Relaxed structures: P63/mmc Mg(0001) on P6/mmm HfB2(0001)

1 cell of Mg(0001) on 1 of HfB2(0001), with [2-1-10] along [11-20]; the film is strained by −0.3% and −0.3% in the plane and +0.3% along its normal. The learned potential PET-MAD placed the film on the substrate, for up to three pairs of terminations. DFT then relaxed up to 6 Å on each side of the interface, with the rest of the substrate held and the rest of the film rigid, and the same atoms of each slab alone.

The interface (8 B, 4 Hf and 5 Mg atoms), relaxed in r2SCAN+rVV10:
17
Lattice="3.1328 0 0 -1.5664 2.7131 0 0 0 38.4" pbc="T T F"
Hf 3.131 0.001 7.153
B 1.564 0.903 8.868
B -0.002 1.807 8.868
Hf 3.131 0 10.575
B 1.566 0.904 12.309
B 0 1.809 12.309
Hf 0 0 14.046
B 1.566 0.904 15.772
B 0 1.809 15.77
Hf 3.132 0 17.501
B 1.567 0.904 19.242
B 0 1.808 19.233
Mg -1.562 2.709 20.962
Mg 1.594 0.881 23.561
Mg -1.539 2.687 26.129
Mg 1.595 0.877 28.73
Mg -1.539 2.687 31.35

The strained slab of P63/mmc Mg(0001) alone (5 Mg atoms), relaxed in r2SCAN+rVV10:
5
Lattice="3.1328 0 0 -1.5664 2.7131 0 0 0 24" pbc="T T F"
Mg 1.572 2.691 6.781
Mg 1.577 0.886 9.399
Mg 1.574 2.692 11.997
Mg 1.575 0.882 14.598
Mg 1.574 2.692 17.219

The interface (8 B, 4 Hf and 5 Mg atoms), relaxed in r2SCAN+rVV10:
17
Lattice="3.1328 0 0 -1.5664 2.7131 0 0 0 38.4" pbc="T T F"
B 1.568 0.901 6.752
B 0.004 1.806 6.752
Hf 1.566 2.711 8.355
B 1.567 0.902 10.103
B 0 1.806 10.103
Hf 0 0 11.824
B 1.566 0.904 13.562
B 0 1.809 13.562
Hf -1.564 2.712 15.295
B 1.569 0.904 17.037
B 0.006 1.806 17.031
Hf -1.561 2.711 18.727
Mg -0.001 1.813 21.322
Mg -0.001 0.01 23.883
Mg -0.008 1.825 26.444
Mg -0.006 0.015 29.045
Mg -0.008 1.825 31.666

The slab of P6/mmm HfB2(0001) alone (8 B and 4 Hf atoms), relaxed in r2SCAN+rVV10:
12
Lattice="3.1328 0 0 -1.5664 2.7131 0 0 0 25.6" pbc="T T F"
B 1.568 0.901 6.821
B 0.004 1.806 6.822
Hf 1.566 2.711 8.425
B 1.567 0.902 10.173
B 0 1.806 10.173
Hf 0 0 11.894
B 1.566 0.904 13.632
B 0 1.809 13.632
Hf 0 0 15.363
B 1.564 0.906 17.104
B 0.003 1.808 17.104
Hf 0 0.001 18.784
